Relaxed point defects in ZnMg2Te3 (Cmc21)

Each is one defect in a periodic cell, named by the atoms that it adds and removes. Nearby atoms may have rearranged, and its site needn't be the most stable one. Unless it was free, the lattice is the bulk crystal's, which may come from another functional.

Zn in place of one Te atom (Mg16Te23Zn9, charge -3, atomic moments summing to 0.3 μB), loosely relaxed in r2SCAN+rVV10:
48
Lattice="0 -7.7433 7.299 0 -7.7433 -7.299 13.4245 0 0" pbc="T T T"
Te 13.409 -9.016 -4.768
Te 2.134 -5.219 -4.66
Te 11.25 -5.248 -4.591
Te 6.704 -5.091 -4.598
Te 8.868 -9.088 -4.528
Te 4.546 -9.049 -4.481
Mg 11.242 -10.364 -3.686
Zn 6.707 -10.358 -3.64
Mg 2.159 -10.255 -3.551
Mg 4.388 -6.374 -3.586
Mg 8.972 -6.436 -3.61
Zn 13.379 -6.611 -3.434
Zn 0.526 -6.647 -1.178
Te 6.628 -10.364 -0.978
Te 6.721 -2.672 -0.996
Te 0.012 -14.308 -0.939
Te 8.804 -14.218 -0.893
Te 4.587 -14.106 -0.879
Te 11.139 -10.395 -0.919
Te 11.284 -2.7 -0.85
Te 2.261 -2.461 -0.918
Te 1.94 -10.077 -0.823
Te 9.072 -6.357 -0.835
Te 4.508 -6.278 -0.798
Mg 2.23 -12.74 -0.122
Mg 4.335 -8.967 -0.076
Mg 8.914 -9.021 -0.072
Mg 11.898 -5.541 -0.055
Zn 6.806 -5.213 -0.102
Zn 0.005 -1.35 -0.092
Mg 11.154 -12.987 -0.04
Zn 6.716 -12.827 0.03
Zn 12.723 -8.304 0.022
Mg 8.99 -1.379 -0.028
Mg 4.534 -1.247 0.025
Mg 1.945 -5.07 0.14
Te 6.749 -5.059 2.627
Te 4.554 -9.083 2.743
Te 8.882 -9.108 2.748
Te 13.391 -8.977 2.704
Te 11.305 -5.266 2.764
Te 2.187 -5.183 2.947
Mg 2.187 -10.378 3.593
Zn 6.711 -10.347 3.64
Mg 8.962 -6.451 3.614
Mg 4.543 -6.441 3.632
Mg 11.231 -10.388 3.676
Zn -0.001 -6.558 3.726
